Relaxed crystal structures

K3Cu3Ta2S8 (C2/c), relaxed in r2SCAN+rVV10:
{"group": "C2/c", "cell": {"a": 23.325, "b": 5.51, "c": 14.198, "beta": 121.02}, "sites": [["K", "4a", 0, 0, 0], ["K", "8f", 0.1897, 0.4663, 0.0931], ["Cu", "4e", 0, 0.7257, 0.25], ["Cu", "8f", 0.1232, 0.2214, 0.2817], ["Ta", "8f", 0.1269, 0.2788, 0.7808], ["S", "8f", 0.0381, 0.4833, 0.1592], ["S", "8f", 0.0916, 0.0429, 0.8753], ["S", "8f", 0.1575, 0.0265, 0.6867], ["S", "8f", 0.2126, 0.4724, 0.393]]}

K3TaSe4 (Pnma), relaxed in r2SCAN+rVV10:
{"group": "Pnma", "cell": {"a": 9.595, "b": 11.026, "c": 9.642}, "sites": [["K", "8d", 0.056, 0.0457, 0.7915], ["K", "4c", 0.37, 0.25, 0.0888], ["Ta", "4c", 0.2881, 0.25, 0.5155], ["Se", "4c", 0.5173, 0.25, 0.4154], ["Se", "4c", 0.3093, 0.25, 0.7623], ["Se", "8d", 0.1664, 0.0706, 0.4472]]}

K3TaSe4 (I-43m), relaxed in r2SCAN+rVV10:
{"group": "I-43m", "cell": {"a": 7.944}, "sites": [["Ta", "2a", 0, 0, 0], ["K", "6b", 0, 0.5, 0.5], ["Se", "8c", 0.1751, 0.1751, 0.1751]]}

Cs3TaSe4 (Pnma), relaxed in r2SCAN+rVV10:
{"group": "Pnma", "cell": {"a": 10.239, "b": 11.835, "c": 10.239}, "sites": [["Cs", "8d", 0.0461, 0.0396, 0.7931], ["Cs", "4c", 0.3548, 0.25, 0.093], ["Ta", "4c", 0.2797, 0.25, 0.5202], ["Se", "4c", 0.4968, 0.25, 0.4305], ["Se", "4c", 0.2941, 0.25, 0.7532], ["Se", "8d", 0.1675, 0.0825, 0.4527]]}

CsTaN2 (I-42d), relaxed in r2SCAN+rVV10:
{"group": "I-42d", "cell": {"a": 6.174, "c": 8.781}, "sites": [["Ta", "4a", 0, 0, 0], ["Cs", "4b", 0, 0, 0.5], ["N", "8d", 0.057, 0.25, 0.125]]}

KTaN2 (I-42d), relaxed in r2SCAN:
{"group": "I-42d", "cell": {"a": 5.833, "c": 8.628}, "sites": [["Ta", "4a", 0, 0, 0], ["K", "4b", 0, 0, 0.5], ["N", "8d", 0.1144, 0.25, 0.125]]}

K2TaNbN4 (I-4), relaxed in r2SCAN:
{"group": "I-4", "cell": {"a": 5.834, "c": 8.613}, "sites": [["Ta", "2a", 0, 0, 0], ["Nb", "2c", 0, 0.5, 0.25], ["K", "2b", 0, 0, 0.5], ["K", "2d", 0, 0.5, 0.75], ["N", "8g", 0.1157, 0.2497, 0.125]]}

Rb2TaNbN4 (I-4), relaxed in r2SCAN+rVV10:
{"group": "I-4", "cell": {"a": 5.982, "c": 8.62}, "sites": [["Ta", "2a", 0, 0, 0], ["Nb", "2c", 0, 0.5, 0.25], ["Rb", "2b", 0, 0, 0.5], ["Rb", "2d", 0, 0.5, 0.75], ["N", "8g", 0.096, 0.2497, 0.1251]]}

Rb3TaSe4 (Pnma), relaxed in r2SCAN+rVV10:
{"group": "Pnma", "cell": {"a": 9.902, "b": 11.35, "c": 9.907}, "sites": [["Rb", "8d", 0.0508, 0.043, 0.7924], ["Rb", "4c", 0.3617, 0.25, 0.0909], ["Ta", "4c", 0.2836, 0.25, 0.5175], ["Se", "4c", 0.5072, 0.25, 0.4225], ["Se", "4c", 0.3015, 0.25, 0.7581], ["Se", "8d", 0.1667, 0.0755, 0.4493]]}
